Relaxed surfaces of Sr2CuZn2 (C2/m)

Miller indices refer to the conventional cell with roughly a = 11.7 Å, b = 4.5 Å, c = 11.7 Å, beta = 115.9°. A slab's termination, or an adsorbate's site, needn't be the most stable one. Unless it was free, the lattice is the bulk crystal's, which may come from another functional.

A (20-1) slab with Sr8Zn2 beyond the crystal's formula (6 Cu, 20 Sr and 14 Zn atoms), relaxed in r2SCAN:
40
Lattice="4.3744 0 0 0 20.9798 0 0 0 30.0562" pbc="T T F"
Sr 0 11.27 7.88
Sr 2.187 7.238 8.173
Sr 2.187 14.556 10.142
Zn 2.187 11.31 10.173
Sr 0 4.072 10.319
Cu 0 12.272 10.917
Sr 2.187 19.146 10.911
Sr 0 8.882 11.055
Zn 2.187 6.32 11.475
Zn 0 16.734 11.614
Zn 0 14.22 12.554
Zn 2.187 3.773 12.703
Cu 0 18.791 13.123
Cu 2.187 8.203 13.27
Sr 2.187 11.652 13.445
Sr 0 1.132 13.523
Sr 0 5.975 13.878
Sr 2.187 16.47 13.92
Zn 2.187 19.662 14.061
Zn 0 9.11 14.173
Zn 0 10.918 15.883
Zn 2.187 0.366 15.996
Sr 2.187 3.558 16.136
Sr 0 14.053 16.178
Sr 0 18.896 16.534
Sr 2.187 8.376 16.611
Cu 2.187 11.825 16.787
Cu 0 1.237 16.933
Zn 2.187 16.254 17.353
Zn 0 5.807 17.503
Zn 0 3.294 18.442
Zn 2.187 13.708 18.581
Sr 0 11.146 19.001
Sr 2.187 0.882 19.145
Cu 0 7.756 19.14
Sr 0 15.956 19.737
Sr 2.187 5.472 19.914
Zn 2.187 8.717 19.883
Sr 2.187 12.79 21.884
Sr 0 8.758 22.176

A (20-1) slab with Sr8 beyond the crystal's formula (8 Cu, 24 Sr and 16 Zn atoms), relaxed in r2SCAN:
48
Lattice="8.7487 0 0 2.1872 10.4899 0 0 0 30.0562" pbc="T T F"
Sr 2.189 0.914 7.862
Sr 6.563 0.914 7.862
Sr 2.187 7.321 8.064
Sr 6.561 7.321 8.064
Sr 4.376 4.095 10.102
Sr 8.751 4.095 10.102
Zn 4.375 0.825 10.167
Zn 8.749 0.825 10.167
Cu 2.188 1.759 10.92
Cu 6.562 1.759 10.92
Sr 4.375 8.902 11.024
Sr 8.749 8.902 11.024
Zn 2.188 6.352 11.441
Zn 6.562 6.352 11.441
Zn 2.188 3.716 12.527
Zn 6.562 3.716 12.527
Cu 2.187 8.215 13.255
Cu 6.561 8.215 13.255
Sr 4.375 1.179 13.448
Sr 8.75 1.179 13.448
Sr 4.374 5.94 13.832
Sr 8.748 5.94 13.832
Zn 4.374 9.102 14.162
Zn 8.748 9.102 14.162
Zn 2.188 0.436 15.895
Zn 6.562 0.436 15.895
Sr 2.188 3.598 16.224
Sr 6.562 3.598 16.224
Sr 2.186 8.359 16.608
Sr 6.561 8.359 16.608
Cu 4.375 1.323 16.802
Cu 8.749 1.323 16.802
Zn 4.374 5.822 17.529
Zn 8.748 5.822 17.529
Zn 4.374 3.186 18.615
Zn 8.748 3.186 18.615
Sr 2.187 0.636 19.032
Sr 6.561 0.636 19.032
Cu 4.373 7.779 19.136
Cu 8.748 7.779 19.136
Zn 2.187 8.713 19.89
Zn 6.561 8.713 19.89
Sr 2.185 5.443 19.954
Sr 6.559 5.443 19.954
Sr 4.375 2.217 21.993
Sr 8.749 2.217 21.993
Sr 4.373 8.624 22.195
Sr 8.747 8.624 22.195

A (20-1) slab with CuSr8 beyond the crystal's formula (10 Cu, 26 Sr and 18 Zn atoms), relaxed in r2SCAN:
54
Lattice="4.3744 0 0 0 20.9798 0 0 0 35.5364" pbc="T T F"
Sr 0 18.959 7.895
Cu 2.187 18.474 10.1
Sr 2.187 0.666 10.54
Sr 0 10.513 10.633
Sr 0 16.114 10.622
Sr 2.187 6.289 10.811
Zn 0 19.299 10.995
Zn 0 0.059 12.914
Zn 2.187 10.244 12.923
Sr 2.187 13.471 13.01
Sr 0 3.285 13.054
Sr 2.187 18.464 13.445
Cu 0 11.206 13.729
Cu 2.187 0.908 13.781
Sr 0 7.897 13.766
Zn 0 15.873 14.133
Zn 2.187 5.421 14.305
Zn 0 13.209 15.345
Zn 2.187 2.783 15.437
Cu 0 17.815 15.843
Cu 2.187 7.286 16.031
Sr 0 0.216 16.229
Sr 2.187 10.671 16.198
Sr 2.187 15.563 16.503
Sr 0 4.995 16.703
Zn 2.187 18.707 16.778
Zn 0 8.159 16.899
Zn 0 9.966 18.637
Sr 0 13.129 18.833
Zn 2.187 20.397 18.759
Sr 2.187 2.561 19.033
Sr 2.187 7.453 19.339
Sr 0 17.908 19.307
Cu 2.187 10.838 19.506
Cu 0 0.309 19.693
Zn 2.187 15.341 20.099
Zn 0 4.915 20.191
Zn 2.187 12.703 21.231
Zn 0 2.251 21.403
Cu 0 6.918 21.807
Sr 0 10.228 21.771
Cu 2.187 17.216 21.755
Sr 2.187 20.64 22.091
Sr 2.187 4.654 22.526
Sr 0 14.839 22.482
Zn 2.187 7.88 22.613
Zn 0 18.065 22.622
Zn 0 19.805 24.541
Sr 2.187 11.835 24.726
Sr 0 2.01 24.915
Sr 0 7.611 24.904
Sr 2.187 17.458 24.996
Cu 2.187 20.629 25.437
Sr 0 20.145 27.641

A (20-1) slab with Sr2 beyond the crystal's formula (4 Cu, 10 Sr and 8 Zn atoms), relaxed in r2SCAN:
22
Lattice="4.3744 0 0 2.1872 10.4899 0 0 0 30.0562" pbc="T T F"
Sr 2.187 1.213 7.894
Zn 4.374 0.904 10.187
Sr 4.374 4.166 10.205
Cu 2.187 1.824 10.943
Sr 4.374 8.829 10.876
Zn 2.187 6.301 11.666
Zn 2.187 3.76 12.579
Cu 2.187 8.281 13.203
Sr 4.374 1.166 13.428
Sr 4.374 6.001 13.942
Zn 4.374 9.16 14.094
Zn 2.187 0.378 15.962
Sr 2.187 3.537 16.114
Sr 2.187 8.372 16.628
Cu 4.374 1.257 16.853
Zn 4.374 5.778 17.477
Zn 4.374 3.237 18.39
Cu 4.374 7.714 19.113
Sr 2.187 0.709 19.181
Sr 2.187 5.372 19.851
Zn 2.187 8.634 19.869
Sr 4.374 8.325 22.163

A (20-1) slab with Sr4Zn2 beyond the crystal's formula (4 Cu, 12 Sr and 10 Zn atoms), relaxed in r2SCAN:
26
Lattice="4.3744 0 0 2.1872 10.4899 0 0 0 30.5" pbc="T T F"
Sr 2.187 3.605 7.725
Sr 2.189 8.165 8.201
Zn 4.376 5.782 8.94
Zn 4.373 3.352 10.068
Cu 4.375 7.865 10.425
Sr 2.185 0.683 10.812
Sr 2.188 5.57 11.275
Zn 2.188 8.753 11.342
Zn 2.186 10.418 13.284
Sr 4.372 3.06 13.505
Sr 4.374 7.97 13.887
Cu 2.186 0.794 14.193
Zn 2.187 5.396 14.672
Zn 2.188 2.714 15.828
Cu 2.188 7.316 16.307
Sr 4.374 0.141 16.612
Sr 4.377 5.05 16.995
Zn 4.375 8.182 17.216
Sr 2.186 2.54 19.225
Zn 4.374 9.847 19.158
Sr 2.19 7.427 19.688
Cu 4.374 0.245 20.075
Zn 4.375 4.758 20.432
Zn 4.373 2.328 21.56
Sr 4.372 10.435 22.299
Sr 2.188 4.505 22.775

A (20-1) slab with Sr6Zn2 beyond the crystal's formula (6 Cu, 18 Sr and 14 Zn atoms), relaxed in r2SCAN:
38
Lattice="4.3744 0 0 0 20.9798 0 0 0 30.0562" pbc="T T F"
Sr 0 11.644 7.873
Zn 2.187 11.334 10.165
Sr 2.187 14.607 10.172
Sr 0 4.046 10.456
Sr 0 8.766 10.866
Cu 0 12.268 10.917
Sr 2.187 19.195 10.906
Zn 0 16.774 11.603
Zn 2.187 6.241 11.689
Zn 0 14.206 12.545
Zn 2.187 3.813 12.774
Cu 0 18.811 13.117
Cu 2.187 8.262 13.204
Sr 2.187 11.611 13.403
Sr 0 1.139 13.547
Sr 2.187 16.489 13.885
Sr 0 6.037 14.004
Zn 0 9.165 14.093
Zn 2.187 19.679 14.055
Zn 2.187 0.349 16.001
Zn 0 10.863 15.964
Sr 0 13.991 16.052
Sr 2.187 3.539 16.171
Sr 0 18.889 16.51
Sr 2.187 8.416 16.653
Cu 0 1.217 16.939
Cu 2.187 11.766 16.852
Zn 2.187 16.215 17.282
Zn 0 5.822 17.511
Zn 2.187 13.787 18.368
Zn 0 3.254 18.453
Cu 0 7.76 19.139
Sr 2.187 0.833 19.15
Sr 0 11.262 19.19
Sr 0 15.982 19.601
Sr 2.187 5.421 19.884
Zn 2.187 8.694 19.891
Sr 0 8.384 22.184

A (20-1) slab with CuSr4 beyond the crystal's formula (10 Cu, 22 Sr and 18 Zn atoms), relaxed in r2SCAN:
50
Lattice="4.3744 0 0 0 20.9798 0 0 0 30.8501" pbc="T T F"
Sr 0 15.115 7.766
Zn 0 11.968 7.901
Sr 2.187 9.614 8.343
Sr 0 19.44 8.404
Cu 2.187 12.805 8.641
Zn 2.187 17.146 9.184
Zn 2.187 14.721 10.211
Cu 0 8.907 10.645
Cu 2.187 19.233 10.633
Sr 2.187 1.453 11.049
Sr 2.187 6.55 11.067
Sr 0 12.169 11.094
Zn 2.187 9.684 11.537
Sr 0 16.923 11.509
Zn 0 20.119 11.531
Zn 0 0.875 13.449
Sr 0 4.047 13.622
Zn 2.187 11.322 13.584
Sr 2.187 14.48 13.8
Sr 0 8.851 13.976
Sr 2.187 19.373 14.098
Cu 2.187 1.746 14.316
Cu 0 12.216 14.477
Zn 2.187 6.342 14.683
Zn 0 16.821 14.915
Zn 2.187 3.683 15.935
Zn 0 14.162 16.167
Cu 2.187 8.288 16.373
Cu 0 18.757 16.534
Sr 0 1.131 16.753
Sr 2.187 11.653 16.874
Sr 0 6.024 17.05
Sr 2.187 16.457 17.228
Zn 0 9.181 17.266
Zn 2.187 19.629 17.401
Zn 2.187 0.384 19.32
Sr 2.187 3.581 19.341
Zn 0 10.82 19.313
Sr 2.187 8.335 19.756
Sr 0 13.954 19.783
Sr 0 19.05 19.801
Cu 0 1.271 20.217
Cu 2.187 11.597 20.205
Zn 0 5.782 20.639
Zn 0 3.357 21.666
Cu 0 7.699 22.209
Sr 2.187 1.064 22.446
Sr 0 10.89 22.507
Zn 2.187 8.536 22.949
Sr 2.187 5.389 23.084

A (20-1) slab with CuSr6 beyond the crystal's formula (10 Cu, 24 Sr and 18 Zn atoms), relaxed in r2SCAN:
52
Lattice="4.3744 0 0 0 20.9798 0 0 0 35.5364" pbc="T T F"
Sr 0 18.739 7.915
Cu 2.187 18.303 10.129
Sr 2.187 0.465 10.49
Sr 0 11.115 10.734
Sr 0 15.958 10.677
Zn 0 19.147 11.011
Zn 0 0.047 12.855
Sr 0 3.273 12.988
Zn 2.187 10.353 12.984
Sr 2.187 13.571 13.219
Sr 2.187 18.452 13.477
Sr 0 7.844 13.556
Cu 2.187 0.942 13.696
Cu 0 11.207 13.826
Zn 0 15.946 14.216
Zn 2.187 5.357 14.406
Zn 2.187 2.833 15.358
Zn 0 13.159 15.489
Cu 2.187 7.355 15.9
Cu 0 17.829 15.911
Sr 0 0.23 16.162
Sr 2.187 10.646 16.255
Sr 2.187 15.567 16.596
Sr 0 5.052 16.686
Zn 0 8.216 16.789
Zn 2.187 18.709 16.809
Zn 0 9.908 18.747
Zn 2.187 20.395 18.728
Sr 2.187 2.557 18.94
Sr 0 13.072 18.851
Sr 2.187 7.478 19.281
Sr 0 17.894 19.374
Cu 0 0.295 19.626
Cu 2.187 10.769 19.637
Zn 0 4.965 20.048
Zn 2.187 15.292 20.178
Zn 2.187 12.767 21.13
Zn 0 2.178 21.32
Cu 0 6.917 21.71
Cu 2.187 17.182 21.84
Sr 0 10.28 21.98
Sr 2.187 20.652 22.06
Sr 2.187 4.553 22.318
Sr 0 14.851 22.548
Zn 2.187 7.771 22.553
Zn 0 18.077 22.681
Zn 0 19.957 24.525
Sr 0 7.009 24.803
Sr 0 2.166 24.86
Sr 2.187 17.659 25.046
Cu 2.187 20.801 25.408
Sr 0 20.365 27.621

A (20-1) slab with CuSr4 beyond the crystal's formula (4 Cu, 10 Sr and 6 Zn atoms), relaxed in r2SCAN:
20
Lattice="4.3744 0 0 2.1872 10.4899 0 0 0 29.7376" pbc="T T F"
Sr 2.187 8.435 7.9
Cu 4.374 7.94 10.099
Sr 2.187 0.615 10.605
Sr 2.187 5.561 10.627
Zn 2.187 8.744 11.001
Zn 2.187 10.427 12.977
Sr 4.374 3.098 13.209
Sr 4.374 7.923 13.454
Cu 2.187 0.797 13.865
Zn 2.187 5.428 14.165
Zn 2.187 2.683 15.573
Cu 2.187 7.313 15.873
Sr 4.374 0.187 16.284
Sr 4.374 5.012 16.528
Zn 4.374 8.173 16.761
Zn 4.374 9.856 18.736
Sr 2.187 2.549 19.111
Sr 2.187 7.495 19.133
Cu 4.374 0.17 19.639
Sr 4.374 10.165 21.838

A (20-1) slab with Sr4Zn2 beyond the crystal's formula (6 Cu, 16 Sr and 14 Zn atoms), relaxed in r2SCAN:
36
Lattice="4.3744 0 0 0 20.9798 0 0 0 25.0514" pbc="T T F"
Sr 0 15.036 7.756
Sr 2.187 4.503 7.898
Zn 0 11.813 7.9
Sr 2.187 9.283 8.312
Sr 0 19.601 8.405
Cu 2.187 12.695 8.602
Zn 0 6.728 9.08
Zn 2.187 17.198 9.113
Zn 2.187 14.677 10.123
Zn 0 4.288 10.215
Cu 0 8.758 10.612
Cu 2.187 19.265 10.62
Sr 2.187 1.592 11.028
Sr 0 12.109 11.034
Sr 2.187 6.511 11.389
Sr 0 16.944 11.422
Zn 2.187 9.66 11.531
Zn 0 20.137 11.552
Zn 0 0.842 13.499
Zn 2.187 11.32 13.521
Sr 0 4.036 13.63
Sr 2.187 14.469 13.662
Sr 0 8.871 14.017
Sr 2.187 19.387 14.023
Cu 2.187 1.715 14.431
Cu 0 12.222 14.44
Zn 0 16.692 14.836
Zn 2.187 6.302 14.928
Zn 2.187 3.782 15.939
Zn 0 14.251 15.971
Cu 2.187 8.285 16.449
Sr 0 1.379 16.647
Sr 2.187 11.697 16.739
Zn 0 9.167 17.151
Sr 2.187 16.477 17.154
Sr 0 5.944 17.295

A (20-1) slab with Sr10Zn4 beyond the crystal's formula (8 Cu, 26 Sr and 20 Zn atoms), relaxed in r2SCAN:
54
Lattice="4.3744 0 0 0 20.9798 0 0 0 35.0926" pbc="T T F"
Sr 0 17.115 7.703
Sr 2.187 14.415 9.999
Sr 0 3.956 10.095
Sr 0 8.555 10.52
Sr 2.187 19.409 10.491
Zn 0 16.886 10.957
Zn 2.187 6.174 11.271
Zn 2.187 3.771 12.44
Zn 0 14.228 12.35
Cu 2.187 8.275 12.743
Cu 0 18.854 12.693
Sr 2.187 11.585 13.107
Sr 0 1.178 13.248
Sr 2.187 16.545 13.361
Sr 0 5.994 13.611
Zn 0 9.172 13.659
Zn 2.187 19.731 13.671
Zn 0 10.868 15.587
Zn 2.187 0.393 15.68
Sr 0 14.032 15.701
Sr 2.187 3.536 15.897
Sr 0 18.91 16.112
Sr 2.187 8.416 16.2
Cu 2.187 11.744 16.465
Cu 0 1.27 16.591
Zn 2.187 16.352 16.863
Zn 0 5.859 17.043
Zn 2.187 13.693 18.05
Zn 0 3.199 18.23
Cu 2.187 18.282 18.502
Cu 0 7.808 18.627
Sr 0 11.136 18.892
Sr 2.187 0.641 18.98
Sr 0 16.016 19.195
Sr 2.187 5.52 19.391
Zn 0 19.159 19.412
Zn 2.187 8.684 19.506
Zn 2.187 10.38 21.434
Zn 0 20.801 21.422
Sr 2.187 13.558 21.482
Sr 0 3.007 21.732
Sr 2.187 18.374 21.844
Sr 0 7.967 21.986
Cu 0 11.277 22.349
Cu 2.187 0.698 22.4
Zn 2.187 5.324 22.743
Zn 0 15.781 22.653
Zn 0 13.377 23.821
Zn 2.187 2.666 24.136
Sr 0 0.143 24.601
Sr 2.187 10.997 24.572
Sr 2.187 15.596 24.997
Sr 0 5.137 25.094
Sr 2.187 2.437 27.39

A (20-1) slab (6 Cu, 12 Sr and 12 Zn atoms), relaxed in r2SCAN:
30
Lattice="4.3744 0 0 2.1872 10.4899 0 0 0 30.8501" pbc="T T F"
Sr 2.187 4.548 7.743
Zn 2.187 1.326 7.897
Sr 2.187 9.279 8.318
Cu 4.374 2.204 8.585
Zn 4.374 6.743 9.063
Zn 4.374 4.187 10.111
Cu 4.374 8.751 10.606
Sr 2.187 1.619 11.034
Sr 2.187 6.447 11.361
Zn 2.187 9.631 11.535
Zn 4.374 0.831 13.526
Sr 4.374 4.003 13.676
Sr 4.374 8.858 14.035
Cu 2.187 1.722 14.411
Zn 2.187 6.304 14.837
Zn 2.187 3.71 16.013
Cu 2.187 8.292 16.439
Sr 4.374 1.156 16.816
Sr 4.374 6.011 17.175
Zn 4.374 9.183 17.324
Zn 2.187 0.383 19.315
Sr 2.187 3.567 19.489
Sr 2.187 8.395 19.816
Cu 4.374 1.262 20.244
Zn 4.374 5.827 20.74
Zn 4.374 3.271 21.787
Cu 4.374 7.81 22.265
Sr 2.187 0.735 22.532
Zn 2.187 8.687 22.953
Sr 2.187 5.466 23.108

A (20-1) slab with Sr6Zn2 beyond the crystal's formula (2 Cu, 10 Sr and 6 Zn atoms), relaxed in r2SCAN:
18
Lattice="4.3744 0 0 2.1872 10.4899 0 0 0 29.2939" pbc="T T F"
Sr 2.187 6.449 7.754
Sr 4.374 3.753 10.054
Sr 4.374 8.799 10.495
Zn 2.187 6.253 11.001
Zn 2.187 3.691 12.433
Cu 2.187 8.265 12.696
Sr 4.374 1.116 13.265
Sr 4.374 5.988 13.416
Zn 4.374 9.173 13.648
Zn 2.187 0.365 15.646
Sr 2.187 3.55 15.877
Sr 2.187 8.422 16.029
Cu 4.374 1.273 16.597
Zn 4.374 5.847 16.861
Zn 4.374 3.285 18.293
Sr 2.187 0.739 18.799
Sr 2.187 5.785 19.24
Sr 4.374 3.089 21.54

A (20-1) slab with Sr12Zn2 beyond the crystal's formula (8 Cu, 28 Sr and 18 Zn atoms), relaxed in r2SCAN:
54
Lattice="4.3744 0 0 0 20.9798 0 0 0 35.0926" pbc="T T F"
Sr 0 16.955 7.838
Sr 0 2.633 9.816
Sr 2.187 6.291 9.858
Sr 2.187 14.202 10.141
Sr 0 9.856 10.556
Sr 2.187 19.257 10.597
Zn 0 16.689 11.095
Zn 2.187 3.588 12.045
Cu 2.187 8.498 12.534
Zn 0 14.097 12.505
Cu 0 18.654 12.815
Sr 0 5.999 13.15
Sr 0 0.956 13.31
Sr 2.187 11.696 13.489
Sr 2.187 16.376 13.498
Zn 0 9.191 13.639
Zn 2.187 19.545 13.774
Sr 2.187 3.544 15.609
Zn 2.187 0.318 15.697
Zn 0 10.786 15.821
Sr 2.187 8.323 16.029
Sr 0 14.006 15.98
Sr 0 18.801 16.196
Cu 0 1.246 16.512
Cu 2.187 11.698 16.719
Zn 0 5.833 16.773
Zn 2.187 16.279 17.11
Zn 0 3.273 17.983
Zn 2.187 13.719 18.319
Cu 0 7.854 18.374
Cu 2.187 18.306 18.58
Sr 2.187 0.751 18.896
Sr 2.187 5.546 19.113
Sr 0 11.229 19.063
Zn 2.187 8.766 19.271
Zn 0 19.233 19.395
Sr 0 16.008 19.484
Zn 0 0.007 21.319
Zn 2.187 10.361 21.453
Sr 0 3.176 21.594
Sr 0 7.856 21.604
Sr 2.187 18.596 21.782
Sr 2.187 13.553 21.942
Cu 2.187 0.898 22.277
Zn 2.187 5.455 22.587
Cu 0 11.054 22.558
Zn 0 15.964 23.048
Zn 2.187 2.863 23.998
Sr 0 0.295 24.496
Sr 2.187 9.696 24.537
Sr 0 5.35 24.952
Sr 0 13.261 25.235
Sr 2.187 16.918 25.276
Sr 2.187 2.597 27.255

A (20-1) slab (4 Cu, 8 Sr and 8 Zn atoms), relaxed in RPBE:
20
Lattice="4.485 0 0 2.2425 10.7658 0 0 0 25.2851" pbc="T T F"
Zn 2.242 1.308 7.83
Sr 2.242 4.629 7.816
Sr 2.242 9.52 8.382
Cu 4.485 2.247 8.605
Zn 4.485 6.925 9.058
Zn 4.485 4.279 10.232
Cu 4.485 8.968 10.697
Sr 2.242 1.661 11.098
Sr 2.242 6.626 11.442
Zn 2.242 9.884 11.645
Zn 4.485 0.881 13.641
Sr 4.485 4.14 13.843
Sr 4.485 9.104 14.187
Cu 2.242 1.797 14.588
Zn 2.242 6.487 15.053
Zn 2.242 3.84 16.228
Cu 2.242 8.519 16.68
Sr 4.485 1.246 16.903
Sr 4.485 6.137 17.469
Zn 4.485 9.458 17.455

A (20-1) slab with H added as an adsorbate (8 Cu, 1 H, 16 Sr and 16 Zn atoms), relaxed in RPBE with the first 24 atoms held:
41
Lattice="8.9699 0 0 2.2425 10.7658 0 0 0 25.2851" pbc="T T F"
Zn 2.242 1.308 6.58
Zn 6.727 1.308 6.58
Sr 2.242 4.629 6.566
Sr 6.727 4.629 6.566
Sr 2.242 9.52 7.132
Sr 6.727 9.52 7.132
Cu 4.485 2.247 7.355
Cu 8.97 2.247 7.355
Zn 4.485 6.925 7.808
Zn 8.97 6.925 7.808
Zn 4.485 4.279 8.982
Zn 8.97 4.279 8.982
Cu 4.485 8.968 9.447
Cu 8.97 8.968 9.447
Sr 2.242 1.661 9.848
Sr 6.727 1.661 9.848
Sr 2.242 6.626 10.192
Sr 6.727 6.626 10.192
Zn 2.242 9.884 10.395
Zn 6.727 9.884 10.395
Zn 4.485 0.881 12.391
Zn 8.97 0.881 12.391
Sr 4.485 4.14 12.593
Sr 8.97 4.14 12.593
Sr 4.481 9.113 12.903
Sr 8.963 9.131 12.903
Cu 2.246 1.839 13.285
Cu 6.729 1.796 13.376
Zn 2.197 6.519 13.766
Zn 6.746 6.503 13.769
Zn 2.24 3.978 14.911
Zn 6.722 3.908 14.958
Cu 2.255 8.631 15.325
Cu 6.702 8.615 15.327
Sr 4.39 1.34 15.697
Sr 9.063 1.33 15.694
Sr 4.477 6.358 16.125
Zn 8.962 9.581 16.097
Sr 8.958 6.263 16.167
Zn 4.482 9.651 16.157
H 2.244 0.535 16.848

A (20-1) slab with H added as an adsorbate (8 Cu, 1 H, 16 Sr and 16 Zn atoms), relaxed in RPBE with the first 24 atoms held:
41
Lattice="8.9699 0 0 2.2425 10.7658 0 0 0 25.2851" pbc="T T F"
Zn 2.242 1.308 6.58
Zn 6.727 1.308 6.58
Sr 2.242 4.629 6.566
Sr 6.727 4.629 6.566
Sr 2.242 9.52 7.132
Sr 6.727 9.52 7.132
Cu 4.485 2.247 7.355
Cu 8.97 2.247 7.355
Zn 4.485 6.925 7.808
Zn 8.97 6.925 7.808
Zn 4.485 4.279 8.982
Zn 8.97 4.279 8.982
Cu 4.485 8.968 9.447
Cu 8.97 8.968 9.447
Sr 2.242 1.661 9.848
Sr 6.727 1.661 9.848
Sr 2.242 6.626 10.192
Sr 6.727 6.626 10.192
Zn 2.242 9.884 10.395
Zn 6.727 9.884 10.395
Zn 4.485 0.881 12.391
Zn 8.97 0.881 12.391
Sr 4.485 4.14 12.593
Sr 8.97 4.14 12.593
Sr 4.449 9.096 12.938
Sr 8.993 9.103 12.942
Cu 2.238 1.768 13.331
Cu 6.734 1.789 13.338
Zn 2.234 6.52 13.746
Zn 6.711 6.47 13.867
Zn 2.235 3.807 14.944
Zn 6.737 3.853 14.977
Cu 6.719 8.539 15.367
Sr 8.963 1.211 15.63
Sr 4.484 1.259 15.629
Cu 2.232 8.338 15.753
Zn 4.486 9.475 16.149
Zn 8.949 9.479 16.152
Sr 4.385 6.133 16.27
Sr 9.051 6.134 16.273
H 2.234 7.224 17.049

A (20-1) slab with H added as an adsorbate (8 Cu, 1 H, 16 Sr and 16 Zn atoms), relaxed in RPBE with the first 24 atoms held:
41
Lattice="8.9699 0 0 2.2425 10.7658 0 0 0 25.2851" pbc="T T F"
Zn 2.242 1.308 6.58
Zn 6.727 1.308 6.58
Sr 2.242 4.629 6.566
Sr 6.727 4.629 6.566
Sr 2.242 9.52 7.132
Sr 6.727 9.52 7.132
Cu 4.485 2.247 7.355
Cu 8.97 2.247 7.355
Zn 4.485 6.925 7.808
Zn 8.97 6.925 7.808
Zn 4.485 4.279 8.982
Zn 8.97 4.279 8.982
Cu 4.485 8.968 9.447
Cu 8.97 8.968 9.447
Sr 2.242 1.661 9.848
Sr 6.727 1.661 9.848
Sr 2.242 6.626 10.192
Sr 6.727 6.626 10.192
Zn 2.242 9.884 10.395
Zn 6.727 9.884 10.395
Zn 4.485 0.881 12.391
Zn 8.97 0.881 12.391
Sr 4.485 4.14 12.593
Sr 8.97 4.14 12.593
Sr 4.473 9.119 12.908
Sr 8.975 9.132 12.897
Cu 2.231 1.79 13.335
Cu 6.755 1.776 13.3
Zn 6.76 6.562 13.721
Zn 2.2 6.524 13.76
Zn 6.711 3.857 14.941
Zn 2.202 3.858 14.963
H 4.809 3.874 15.16
Cu 2.231 8.567 15.377
Cu 6.708 8.568 15.354
Sr 8.952 1.294 15.634
Sr 4.486 1.367 15.612
Sr 4.488 6.156 16.114
Zn 8.944 9.53 16.137
Sr 8.94 6.178 16.155
Zn 4.48 9.517 16.151

A (20-1) slab with OH added as an adsorbate (8 Cu, 1 H, 1 O, 16 Sr and 16 Zn atoms), relaxed in RPBE with the first 24 atoms held:
42
Lattice="8.9699 0 0 2.2425 10.7658 0 0 0 25.2851" pbc="T T F"
Zn 2.242 1.308 6.58
Zn 6.727 1.308 6.58
Sr 2.242 4.629 6.566
Sr 6.727 4.629 6.566
Sr 2.242 9.52 7.132
Sr 6.727 9.52 7.132
Cu 4.485 2.247 7.355
Cu 8.97 2.247 7.355
Zn 4.485 6.925 7.808
Zn 8.97 6.925 7.808
Zn 4.485 4.279 8.982
Zn 8.97 4.279 8.982
Cu 4.485 8.968 9.447
Cu 8.97 8.968 9.447
Sr 2.242 1.661 9.848
Sr 6.727 1.661 9.848
Sr 2.242 6.626 10.192
Sr 6.727 6.626 10.192
Zn 2.242 9.884 10.395
Zn 6.727 9.884 10.395
Zn 4.485 0.881 12.391
Zn 8.97 0.881 12.391
Sr 4.485 4.14 12.593
Sr 8.97 4.14 12.593
Sr 4.505 9.086 12.901
Sr 8.94 9.106 12.903
Cu 2.244 1.756 13.31
Cu 6.726 1.81 13.337
Zn 2.233 6.506 13.751
Zn 6.715 6.448 13.986
Zn 2.241 3.821 14.853
Zn 6.724 3.901 15.011
Cu 2.232 8.667 15.207
Cu 6.712 8.559 15.425
Sr 4.486 1.273 15.618
Sr 8.957 1.292 15.613
Zn 4.467 9.53 16.109
Zn 8.961 9.516 16.113
Sr 9.23 6.149 16.453
Sr 4.21 6.155 16.452
O 2.235 6.005 17.836
H 2.236 6.094 18.801

A (20-1) slab with OH added as an adsorbate (8 Cu, 1 H, 1 O, 16 Sr and 16 Zn atoms), relaxed in RPBE with the first 24 atoms held:
42
Lattice="8.9699 0 0 2.2425 10.7658 0 0 0 25.2851" pbc="T T F"
Zn 2.242 1.308 6.58
Zn 6.727 1.308 6.58
Sr 2.242 4.629 6.566
Sr 6.727 4.629 6.566
Sr 2.242 9.52 7.132
Sr 6.727 9.52 7.132
Cu 4.485 2.247 7.355
Cu 8.97 2.247 7.355
Zn 4.485 6.925 7.808
Zn 8.97 6.925 7.808
Zn 4.485 4.279 8.982
Zn 8.97 4.279 8.982
Cu 4.485 8.968 9.447
Cu 8.97 8.968 9.447
Sr 2.242 1.661 9.848
Sr 6.727 1.661 9.848
Sr 2.242 6.626 10.192
Sr 6.727 6.626 10.192
Zn 2.242 9.884 10.395
Zn 6.727 9.884 10.395
Zn 4.485 0.881 12.391
Zn 8.97 0.881 12.391
Sr 4.485 4.14 12.593
Sr 8.97 4.14 12.593
Sr 4.483 9.123 12.927
Sr 8.96 9.136 12.914
Cu 2.245 1.844 13.273
Cu 6.731 1.786 13.375
Zn 2.198 6.531 13.762
Zn 6.744 6.494 13.768
Zn 2.231 3.995 14.874
Zn 6.736 3.871 14.962
Cu 2.227 8.594 15.356
Cu 6.727 8.578 15.356
Sr 4.338 1.326 15.737
Sr 9.112 1.318 15.74
Sr 4.489 6.23 16.137
Zn 8.961 9.581 16.126
Sr 8.951 6.248 16.172
Zn 4.479 9.431 16.24
O 2.243 0.784 17.037
H 2.244 0.699 18.005

A (20-1) slab (8 Cu, 16 Sr and 16 Zn atoms), relaxed in RPBE with the first 24 atoms held:
40
Lattice="8.9699 0 0 2.2425 10.7658 0 0 0 25.2851" pbc="T T F"
Zn 2.242 1.308 6.58
Zn 6.727 1.308 6.58
Sr 2.242 4.629 6.566
Sr 6.727 4.629 6.566
Sr 2.242 9.52 7.132
Sr 6.727 9.52 7.132
Cu 4.485 2.247 7.355
Cu 8.97 2.247 7.355
Zn 4.485 6.925 7.808
Zn 8.97 6.925 7.808
Zn 4.485 4.279 8.982
Zn 8.97 4.279 8.982
Cu 4.485 8.968 9.447
Cu 8.97 8.968 9.447
Sr 2.242 1.661 9.848
Sr 6.727 1.661 9.848
Sr 2.242 6.626 10.192
Sr 6.727 6.626 10.192
Zn 2.242 9.884 10.395
Zn 6.727 9.884 10.395
Zn 4.485 0.881 12.391
Zn 8.97 0.881 12.391
Sr 4.485 4.14 12.593
Sr 8.97 4.14 12.593
Sr 4.48 9.129 12.933
Sr 8.961 9.125 12.932
Cu 2.244 1.809 13.342
Cu 6.728 1.803 13.336
Zn 2.23 6.504 13.808
Zn 6.716 6.502 13.817
Zn 2.241 3.872 14.985
Zn 6.728 3.867 14.977
Cu 2.233 8.548 15.416
Cu 6.718 8.554 15.412
Sr 4.48 1.271 15.64
Sr 8.969 1.272 15.641
Sr 4.479 6.178 16.234
Sr 8.96 6.179 16.236
Zn 4.476 9.494 16.193
Zn 8.96 9.499 16.191
